Relaxed structures from a DFT study of interstitial Mg at the threading mixed (a+c) dislocation in GaN (P63mc)

They can include metastable forms and reference structures, such as a clean host or a free molecule. Learned potentials proposed many of the starting structures, and made any amorphous part.

The defect in the dipole's cell (Ga336MgN336, charge +2), relaxed in r2SCAN:
673
Lattice="19.2073 -19.3712 2.4399 18.9034 19.3712 -3.2153 0 0 10.3674" pbc="T T T"
N 13.793 12.011 -2.034
N 21.732 9.207 -1.768
N 17.021 11.955 -1.805
N 23.368 11.987 -1.783
N 20.217 11.966 -1.728
N 15.702 14.775 -1.725
N 18.84 14.742 -1.613
N 21.983 14.752 -1.613
Ga 28.042 7.459 -1.526
Ga 13.716 10.101 -1.485
Ga 15.312 7.258 -1.351
Ga 26.462 10.166 -1.378
N 20.681 17.532 -1.401
N 17.526 17.557 -1.392
Ga 26.617 4.723 -1.153
Ga 24.919 7.425 -1.212
Ga 16.935 10.079 -1.228
Ga 23.321 10.153 -1.174
Ga 15.434 12.891 -1.223
Ga 24.965 12.915 -1.179
Ga 18.563 7.329 -1.124
Ga 21.765 7.384 -1.084
Ga 20.146 10.116 -1.125
Ga 18.641 12.875 -1.08
Ga 21.819 12.899 -1.067
Ga 23.494 4.661 -0.956
Ga 20.329 4.607 -0.919
Ga 17.32 15.683 -0.933
Ga 20.448 15.668 -0.9
Ga 28.608 2.088 -0.818
Ga 22.271 1.873 -0.659
Ga 25.406 1.967 -0.731
Ga 19.15 18.452 -0.675
Ga 35.366 0.969 -0.606
Ga 32.196 1.25 -0.622
Ga 19.121 1.822 -0.638
Ga 27.215 -0.671 -0.446
N 32.61 4.809 -0.406
N 7.092 4.644 -0.267
Ga 12.85 0.538 -0.126
Ga 34.183 3.775 -0.119
N 10.366 4.578 -0.093
Ga 9.893 0.843 0.04
N 8.872 7.401 -0.043
Ga 3.594 0.922 0.069
Ga 6.751 0.915 0.052
N 10.538 10.218 0.142
N 29.532 4.832 0.233
Ga 16.769 -3.802 0.298
Ga 5.458 3.697 0.276
Ga 8.665 3.665 0.346
N 12.128 7.321 0.254
N 13.734 4.4 0.425
N 27.974 7.484 0.414
N 31.768 -4.493 0.458
Ga 7.215 6.469 0.467
N 13.755 10.129 0.487
Ga 11.936 3.569 0.574
Ga 31.197 4.217 0.636
N 15.344 7.26 0.621
N 26.411 10.189 0.566
N 12.202 -4.775 0.715
Ga 10.432 6.408 0.665
N 24.896 7.418 0.734
N 16.943 10.098 0.737
N 15.423 12.937 0.748
Ga 15.393 -6.591 0.816
N 26.592 4.692 0.791
N 18.577 7.318 0.837
N 20.135 10.125 0.831
N 23.292 10.164 0.776
N 24.912 12.949 0.769
N 10.65 -7.439 0.872
Ga 31.368 -6.412 0.897
N 17.127 4.495 0.93
Ga 29.599 6.642 0.863
N 21.765 7.372 0.869
Ga 12.086 9.185 0.919
N 18.613 12.906 0.88
N 21.779 12.926 0.886
N 20.357 4.576 1.04
N 23.513 4.628 0.995
Ga 13.682 6.274 1.048
Ga 28.023 9.288 1.049
N 17.237 15.72 1.025
N 33.584 -1.686 1.066
N 28.72 2.005 1.148
N 20.384 15.705 1.053
N 7.567 -7.388 1.232
Ga 13.841 -4.061 1.173
N 30.545 -1.313 1.235
N 25.48 1.9 1.23
Ga 15.316 9.127 1.241
Ga 13.785 11.942 1.191
Ga 12.281 -6.584 1.322
N 9.239 -4.667 1.264
Ga 30.759 -3.21 1.35
N 32.182 1.265 1.341
N 16.001 1.64 1.344
N 19.154 1.778 1.32
N 22.315 1.837 1.298
Ga 26.504 6.539 1.297
Ga 24.893 9.249 1.337
N 19.086 18.491 1.277
Ga 33.483 -3.573 1.394
N 35.372 1.012 1.354
Ga 28.187 3.847 1.37
Ga 16.968 6.378 1.421
Ga 18.544 9.175 1.433
Ga 17.003 11.94 1.415
Ga 10.7 -9.237 1.486
N 6.192 -4.61 1.503
N 27.291 -0.767 1.514
Ga 23.375 6.482 1.511
Ga 21.739 9.217 1.465
Ga 20.204 11.96 1.501
Ga 23.37 11.987 1.452
Ga 15.647 14.749 1.531
N 11.208 -1.985 1.56
N 21.044 -0.962 1.63
N 24.188 -0.91 1.572
Ga 15.589 3.509 1.581
Ga 20.201 6.44 1.552
Ga 18.803 14.726 1.621
Ga 21.959 14.74 1.621
N 29.019 -3.51 1.721
N 8.078 -1.847 1.689
N 14.754 -1.365 1.693
N 17.88 -1.057 1.704
Ga 18.803 3.645 1.737
Ga 25.12 3.752 1.659
Ga 9.178 -6.503 1.775
Ga 10.841 -3.822 1.845
N 4.929 -1.831 1.775
Ga 35.228 -0.862 1.793
N 12.83 0.572 1.802
Ga 21.987 3.698 1.752
N 34.131 3.823 1.815
Ga 17.495 17.536 1.839
Ga 20.653 17.513 1.83
N 22.96 -3.706 1.9
N 26.114 -3.665 1.913
Ga 32.154 -0.591 1.906
N 19.834 -3.751 1.991
N 3.616 0.945 2.024
N 6.774 0.944 2.006
N 9.907 0.888 1.99
Ga 23.946 0.963 2.004
Ga 27.143 1.103 1.952
N 23.079 -14.73 2.132
N 24.794 -6.468 2.133
Ga 7.793 -3.706 2.139
Ga 17.655 0.829 2.09
Ga 20.785 0.911 2.053
Ga 30.489 1.925 2.127
Ga 33.859 1.971 2.137
N 19.909 -14.73 2.197
N 23.263 -9.237 2.249
N 21.605 -6.495 2.161
N 16.75 -3.885 2.233
Ga 28.83 -1.648 2.236
Ga 14.651 0.576 2.243
N 5.482 3.724 2.233
N 21.632 -11.991 2.267
N 24.83 -11.978 2.258
N 20.088 -9.259 2.344
N 26.482 -9.217 2.323
N 18.463 -6.545 2.349
N 28.037 -6.429 2.302
Ga 4.679 -3.69 2.272
Ga 22.665 -1.836 2.34
Ga 25.799 -1.775 2.29
N 8.697 3.705 2.308
N 16.791 -14.671 2.385
N 18.477 -11.98 2.424
Ga 19.522 -1.886 2.414
Ga 12.88 -1.402 2.402
Ga 9.721 -0.999 2.389
N 7.241 6.493 2.427
Ga 19.638 -18.451 2.549
Ga 16.375 -2.039 2.518
Ga 3.393 -0.92 2.512
Ga 6.55 -0.926 2.464
N 11.972 3.604 2.533
N 31.051 3.792 2.454
N 16.939 -9.261 2.601
Ga 24.572 -4.593 2.612
N 10.47 6.435 2.632
Ga 21.49 -15.686 2.735
N 15.351 -11.932 2.734
Ga 21.439 -4.631 2.657
Ga 27.769 -4.544 2.692
Ga 11.571 1.702 2.722
Ga 8.399 1.822 2.737
Ga 5.234 1.855 2.726
Ga 18.352 -15.681 2.846
Ga 23.215 -7.382 2.818
N 15.336 -6.564 2.754
Ga 18.361 -4.691 2.835
Ga 2.071 1.848 2.752
N 29.547 6.548 2.799
Ga 20.067 -12.925 2.94
Ga 23.225 -12.914 2.857
Ga 21.69 -10.163 2.928
Ga 24.864 -10.138 2.911
Ga 20.073 -7.42 2.929
Ga 26.409 -7.35 2.875
N 31.416 -6.358 2.858
Ga 32.696 4.672 2.861
N 12.125 9.199 2.892
N 13.791 -9.243 2.995
N 13.722 -3.776 2.99
Ga 7.111 4.617 2.956
N 13.739 6.296 3.026
N 27.977 9.246 2.988
Ga 18.55 -10.171 3.105
Ga 28.081 -10.116 3.057
Ga 10.368 4.531 3.119
Ga 16.946 -12.892 3.169
N 12.212 -11.893 3.184
Ga 16.963 -7.444 3.217
Ga 29.667 -7.283 3.202
N 26.455 6.485 3.24
Ga 8.854 7.38 3.174
N 15.329 9.156 3.209
N 13.747 12.047 3.159
N 12.218 -6.527 3.261
Ga 15.307 -4.725 3.312
N 33.289 -3.566 3.328
N 28.103 3.737 3.316
N 24.865 9.229 3.283
Ga 15.421 -10.137 3.432
N 10.642 -9.206 3.427
N 16.989 6.371 3.385
N 18.548 9.182 3.393
N 21.729 9.209 3.417
Ga 10.491 10.188 3.358
N 16.995 11.975 3.379
N 23.363 11.989 3.401
N 15.535 3.519 3.522
Ga 29.665 4.783 3.506
N 20.19 6.42 3.508
N 23.344 6.448 3.46
Ga 12.084 7.286 3.465
N 20.205 11.973 3.456
N 15.55 14.817 3.481
Ga 13.854 -12.769 3.577
N 25.065 3.691 3.603
N 18.788 14.754 3.576
N 21.964 14.755 3.573
Ga 13.841 -7.445 3.656
N 9.114 -6.461 3.717
N 35.155 -0.83 3.744
N 18.764 3.617 3.695
N 21.943 3.656 3.704
Ga 13.758 4.406 3.656
Ga 28.038 7.461 3.662
Ga 13.701 10.12 3.702
Ga 31.854 -4.723 3.759
N 10.741 -3.736 3.779
N 32.104 -0.61 3.826
Ga 15.309 7.265 3.833
Ga 26.46 10.166 3.807
N 20.665 17.532 3.784
N 17.489 17.563 3.792
Ga 12.272 -10.098 3.853
N 27.072 1.003 3.899
N 30.311 1.356 3.94
Ga 12.353 -4.727 3.962
N 17.609 0.787 4.039
N 20.735 0.861 4.006
N 23.888 0.904 3.959
Ga 26.614 4.718 4.036
Ga 24.918 7.424 3.973
Ga 16.926 10.091 3.955
Ga 23.319 10.154 4.01
Ga 15.397 12.913 3.963
Ga 24.962 12.916 4.006
Ga 10.717 -7.414 4.118
N 7.719 -3.654 4.084
N 33.846 2.059 4.084
Ga 17.083 4.543 4.144
Ga 18.561 7.334 4.059
Ga 21.766 7.382 4.1
Ga 20.142 10.12 4.058
Ga 18.625 12.883 4.106
Ga 21.812 12.9 4.118
N 4.614 -3.648 4.221
N 25.784 -1.836 4.241
N 28.936 -1.75 4.179
N 14.612 0.548 4.175
Ga 23.5 4.652 4.229
Ga 17.239 15.694 4.248
N 22.627 -1.891 4.293
Ga 33.526 -1.719 4.296
N 12.824 -1.325 4.336
N 9.658 -0.945 4.348
Ga 20.331 4.606 4.265
Ga 20.421 15.67 4.283
N 19.476 -1.943 4.367
N 6.485 -0.878 4.418
Ga 28.582 2.08 4.38
N 19.652 -18.424 4.504
Ga 7.592 -7.383 4.475
Ga 9.269 -4.691 4.51
N 16.374 -2.12 4.467
N 3.33 -0.879 4.465
Ga 19.125 1.82 4.546
Ga 22.279 1.868 4.525
Ga 25.427 1.929 4.453
Ga 19.13 18.451 4.508
N 21.402 -4.675 4.606
N 24.583 -4.632 4.565
Ga 30.3 -0.535 4.609
Ga 35.369 0.971 4.584
Ga 32.23 1.216 4.608
Ga 15.979 1.711 4.568
N 21.502 -15.663 4.688
Ga 6.184 -4.623 4.742
N 27.885 -4.555 4.672
Ga 27.292 -0.782 4.749
N 11.507 1.791 4.68
N 2.017 1.885 4.704
N 5.186 1.895 4.68
N 8.358 1.873 4.693
N 18.345 -15.654 4.795
N 23.234 -12.895 4.811
N 23.201 -7.398 4.774
N 26.432 -7.353 4.84
N 18.287 -4.753 4.778
Ga 11.155 -2.073 4.795
Ga 24.17 -0.88 4.809
N 32.564 4.758 4.787
N 20.053 -12.912 4.889
N 21.675 -10.162 4.879
N 24.876 -10.128 4.868
N 20.029 -7.444 4.876
Ga 8.046 -1.88 4.917
Ga 14.727 -1.286 4.932
Ga 17.861 -0.997 4.927
Ga 21.022 -0.925 4.858
N 7.092 4.645 4.917
N 18.509 -10.179 5.049
N 28.118 -10.104 5.024
Ga 4.902 -1.852 5.006
N 16.902 -12.886 5.111
Ga 22.957 -3.678 5.126
Ga 26.136 -3.62 5.107
Ga 12.851 0.538 5.057
Ga 34.172 3.767 5.071
N 10.366 4.58 5.091
N 8.872 7.404 5.141
N 16.89 -7.485 5.159
N 29.742 -7.28 5.173
N 15.189 -4.821 5.248
Ga 19.828 -3.714 5.224
Ga 9.893 0.844 5.223
Ga 6.751 0.915 5.236
Ga 18.12 -17.51 5.264
Ga 3.594 0.922 5.253
N 10.541 10.227 5.334
Ga 19.961 -14.761 5.433
Ga 23.116 -14.753 5.363
N 15.353 -10.177 5.373
Ga 21.602 -6.47 5.394
Ga 24.775 -6.437 5.367
Ga 29.401 -3.56 5.412
N 29.551 4.806 5.434
N 12.129 7.324 5.439
N 13.757 -12.87 5.516
Ga 21.659 -11.998 5.501
Ga 24.838 -11.983 5.484
Ga 23.265 -9.224 5.479
Ga 26.463 -9.201 5.544
Ga 28.005 -6.407 5.507
N 31.392 -4.414 5.538
Ga 16.776 -3.803 5.481
Ga 5.457 3.698 5.459
Ga 8.665 3.665 5.53
Ga 16.858 -14.727 5.624
Ga 20.111 -9.249 5.581
N 13.764 -7.487 5.594
Ga 18.482 -6.518 5.591
N 13.735 4.401 5.609
N 27.982 7.475 5.599
Ga 18.523 -12 5.663
Ga 7.215 6.47 5.65
N 13.752 10.144 5.671
N 26.414 10.185 5.75
N 12.207 -10.142 5.792
Ga 16.981 -9.276 5.845
Ga 11.936 3.57 5.757
Ga 10.433 6.41 5.849
N 15.342 7.264 5.804
N 12.203 -4.775 5.898
Ga 31.182 4.092 5.888
N 24.896 7.418 5.917
N 16.943 10.101 5.919
N 15.427 12.94 5.929
Ga 15.402 -11.983 5.981
Ga 15.394 -6.591 6
N 26.592 4.694 5.976
N 18.576 7.319 6.02
N 20.135 10.126 6.014
N 23.293 10.164 5.959
N 24.913 12.948 5.953
N 10.65 -7.44 6.056
Ga 31.296 -6.341 6.072
N 17.125 4.496 6.113
Ga 29.607 6.621 6.05
N 21.764 7.373 6.052
Ga 12.088 9.191 6.104
N 18.614 12.906 6.064
N 21.779 12.925 6.07
Ga 13.847 -9.272 6.24
N 33.506 -1.688 6.243
N 20.355 4.577 6.223
N 23.508 4.631 6.177
Ga 13.681 6.276 6.232
Ga 28.026 9.281 6.232
N 17.232 15.724 6.202
N 20.383 15.705 6.235
N 28.645 2.015 6.319
Ga 12.278 -11.928 6.428
N 7.565 -7.388 6.416
N 9.237 -4.667 6.448
Ga 13.843 -4.062 6.356
N 25.454 1.904 6.405
Ga 15.314 9.133 6.421
Ga 13.783 11.968 6.364
Ga 12.281 -6.584 6.506
Ga 33.192 -3.56 6.54
N 30.29 -0.525 6.529
N 35.371 1.014 6.542
N 32.254 1.307 6.53
N 15.999 1.64 6.528
N 19.15 1.779 6.503
N 22.306 1.839 6.48
Ga 26.505 6.539 6.481
Ga 24.893 9.249 6.521
N 19.088 18.491 6.459
Ga 28.184 3.845 6.57
Ga 16.968 6.381 6.604
Ga 18.543 9.176 6.616
Ga 21.739 9.217 6.648
Ga 17.002 11.942 6.597
Ga 23.371 11.986 6.636
Ga 10.699 -9.238 6.671
N 6.185 -4.609 6.687
N 11.207 -1.985 6.743
N 27.251 -0.774 6.671
Ga 20.2 6.441 6.735
Ga 23.373 6.484 6.694
Ga 20.205 11.96 6.684
Ga 15.624 14.761 6.676
N 21.039 -0.961 6.812
N 24.18 -0.91 6.76
Ga 15.587 3.51 6.763
Ga 25.115 3.756 6.837
Ga 18.798 14.729 6.796
Ga 21.959 14.74 6.803
N 8.075 -1.848 6.873
N 14.754 -1.365 6.876
N 17.878 -1.056 6.887
Ga 18.801 3.646 6.92
Ga 21.984 3.7 6.935
Ga 9.177 -6.503 6.959
Ga 10.84 -3.822 7.028
N 26.093 -3.658 7.049
N 4.923 -1.832 6.959
Ga 35.18 -0.863 6.974
N 12.83 0.571 6.985
N 34.146 3.845 7.003
Ga 17.497 17.534 7.016
Ga 20.654 17.513 7.011
N 22.959 -3.708 7.077
Ga 32.099 -0.613 7.057
Ga 27.097 1.09 7.12
N 18.064 -17.468 7.216
N 19.834 -3.751 7.173
N 3.614 0.944 7.207
N 6.773 0.943 7.19
N 9.906 0.887 7.174
Ga 20.779 0.911 7.236
Ga 23.932 0.963 7.188
Ga 30.363 1.476 7.185
N 23.078 -14.729 7.316
N 21.606 -6.497 7.345
N 24.8 -6.468 7.325
Ga 7.789 -3.706 7.323
N 29.203 -3.45 7.31
Ga 17.652 0.829 7.274
Ga 33.863 1.997 7.332
N 19.905 -14.731 7.381
N 24.83 -11.977 7.44
N 23.263 -9.237 7.432
N 16.751 -3.886 7.416
Ga 28.899 -1.535 7.364
Ga 14.65 0.576 7.427
N 5.482 3.722 7.417
N 21.63 -11.991 7.451
N 20.086 -9.26 7.527
N 26.483 -9.214 7.504
N 18.462 -6.548 7.533
N 28.05 -6.447 7.46
Ga 4.669 -3.69 7.456
Ga 22.658 -1.838 7.52
Ga 25.802 -1.776 7.476
N 8.698 3.704 7.492
N 16.78 -14.677 7.566
N 18.471 -11.984 7.607
Ga 19.519 -1.887 7.596
Ga 12.879 -1.402 7.584
Ga 9.72 -1 7.572
Ga 6.546 -0.927 7.647
N 7.242 6.492 7.611
Ga 19.639 -18.451 7.734
Ga 16.374 -2.04 7.701
Ga 3.385 -0.921 7.695
N 11.972 3.603 7.717
N 31.068 3.753 7.7
N 16.933 -9.268 7.786
Ga 21.436 -4.632 7.839
Ga 24.564 -4.59 7.793
Ga 27.691 -4.557 7.81
N 10.471 6.434 7.815
Ga 21.488 -15.685 7.919
N 15.334 -11.951 7.92
N 15.335 -6.566 7.937
Ga 11.571 1.701 7.906
Ga 2.069 1.846 7.935
Ga 8.399 1.821 7.921
Ga 5.233 1.853 7.91
Ga 18.348 -15.68 8.03
Ga 23.224 -12.913 8.041
Ga 23.216 -7.383 8.004
Ga 18.361 -4.693 8.018
Ga 32.682 4.685 8.03
N 29.55 6.549 7.984
Ga 20.064 -12.925 8.124
Ga 21.689 -10.163 8.112
Ga 24.865 -10.137 8.094
Ga 20.073 -7.422 8.113
Ga 26.418 -7.347 8.074
N 31.413 -6.313 8.059
Ga 7.112 4.616 8.139
N 12.125 9.203 8.076
Ga 28.083 -10.111 8.241
N 13.789 -9.247 8.179
N 13.722 -3.777 8.173
N 13.738 6.295 8.209
N 27.978 9.246 8.171
Ga 18.547 -10.173 8.289
Ga 10.368 4.53 8.303
Ga 16.94 -12.896 8.353
N 12.207 -11.9 8.365
Ga 16.96 -7.449 8.4
Ga 29.669 -7.265 8.392
N 12.218 -6.529 8.445
N 26.455 6.49 8.423
Ga 8.856 7.38 8.357
N 15.34 9.143 8.391
Ga 15.307 -4.727 8.496
N 33.264 -3.553 8.504
N 28.104 3.746 8.508
N 24.867 9.229 8.466
Ga 10.487 10.198 8.536
Ga 15.413 -10.15 8.615
N 10.643 -9.209 8.611
N 16.991 6.367 8.568
N 23.342 6.454 8.643
Ga 12.083 7.287 8.647
N 18.555 9.175 8.575
N 15.533 3.519 8.705
Ga 29.688 4.762 8.656
N 20.191 6.419 8.691
Ga 13.832 -12.806 8.759
Ga 13.841 -7.449 8.839
N 25.055 3.714 8.782
Ga 13.756 4.405 8.839
N 9.115 -6.463 8.901
Ga 31.751 -4.611 8.883
N 35.16 -0.827 8.923
N 18.763 3.617 8.878
N 21.94 3.659 8.888
Ga 12.272 -10.106 9.038
N 10.742 -3.737 8.962
N 32.126 -0.612 8.988
Ga 12.354 -4.728 9.145
N 23.879 0.917 9.145
N 27.034 1.083 9.079
N 30.32 1.338 9.143
N 17.605 0.788 9.223
N 20.729 0.864 9.189
Ga 10.718 -7.416 9.302
N 7.72 -3.655 9.267
N 28.805 -1.42 9.255
N 33.844 2.068 9.289
Ga 17.082 4.541 9.327
N 4.614 -3.649 9.404
N 25.758 -1.824 9.439
N 14.61 0.548 9.359
N 22.605 -1.887 9.474
Ga 33.535 -1.721 9.47
N 12.823 -1.325 9.519
N 9.658 -0.945 9.531
N 19.466 -1.942 9.55
N 3.331 -0.879 9.647
N 6.485 -0.878 9.601
N 19.65 -18.426 9.688
Ga 7.594 -7.386 9.658
Ga 9.27 -4.692 9.693
N 27.553 -4.68 9.734
N 24.494 -4.636 9.748
N 16.37 -2.12 9.65
N 21.37 -4.679 9.787
Ga 30.345 -0.573 9.763
Ga 15.976 1.712 9.752
N 21.503 -15.665 9.872
Ga 6.184 -4.623 9.924
Mg 28.888 -3.285 9.882
N 11.506 1.791 9.863
N 2.017 1.885 9.888
N 5.186 1.894 9.864
N 8.358 1.872 9.876
N 18.348 -15.654 9.979
N 23.233 -12.899 9.994
N 23.189 -7.407 9.957
N 26.417 -7.386 10.035
N 18.276 -4.754 9.96
Ga 11.155 -2.073 9.978
Ga 21.01 -0.921 10.041
Ga 24.146 -0.873 9.984
N 20.055 -12.913 10.072
N 21.673 -10.165 10.062
N 24.871 -10.139 10.051
N 20.024 -7.446 10.059
Ga 8.047 -1.881 10.1
Ga 14.724 -1.286 10.115
Ga 17.855 -0.996 10.111
N 18.51 -10.177 10.233
N 28.12 -10.104 10.208
Ga 4.902 -1.852 10.188
N 16.909 -12.877 10.294
N 16.889 -7.483 10.342
Ga 22.91 -3.674 10.313
Ga 26.033 -3.65 10.314
Ga 18.117 -17.512 10.447
N 29.74 -7.239 10.37
N 15.185 -4.821 10.432
Ga 19.81 -3.713 10.409
Ga 23.116 -14.756 10.546
Ga 24.764 -6.444 10.539
Ga 19.963 -14.762 10.616
N 15.356 -10.17 10.555
Ga 21.596 -6.471 10.576
N 13.766 -12.851 10.696
Ga 21.66 -12 10.684
Ga 24.836 -11.988 10.667
Ga 23.263 -9.229 10.662
Ga 26.457 -9.213 10.729
Ga 27.962 -6.357 10.689
Ga 16.866 -14.717 10.809
Ga 18.527 -11.996 10.847
Ga 20.111 -9.249 10.764
N 13.763 -7.486 10.778
Ga 18.48 -6.517 10.774
N 12.208 -10.14 10.976
Ga 16.983 -9.273 11.027
Ga 15.406 -11.976 11.159
Ga 13.848 -9.271 11.423
Ga 12.28 -11.929 11.608
N 18.063 -17.467 12.4
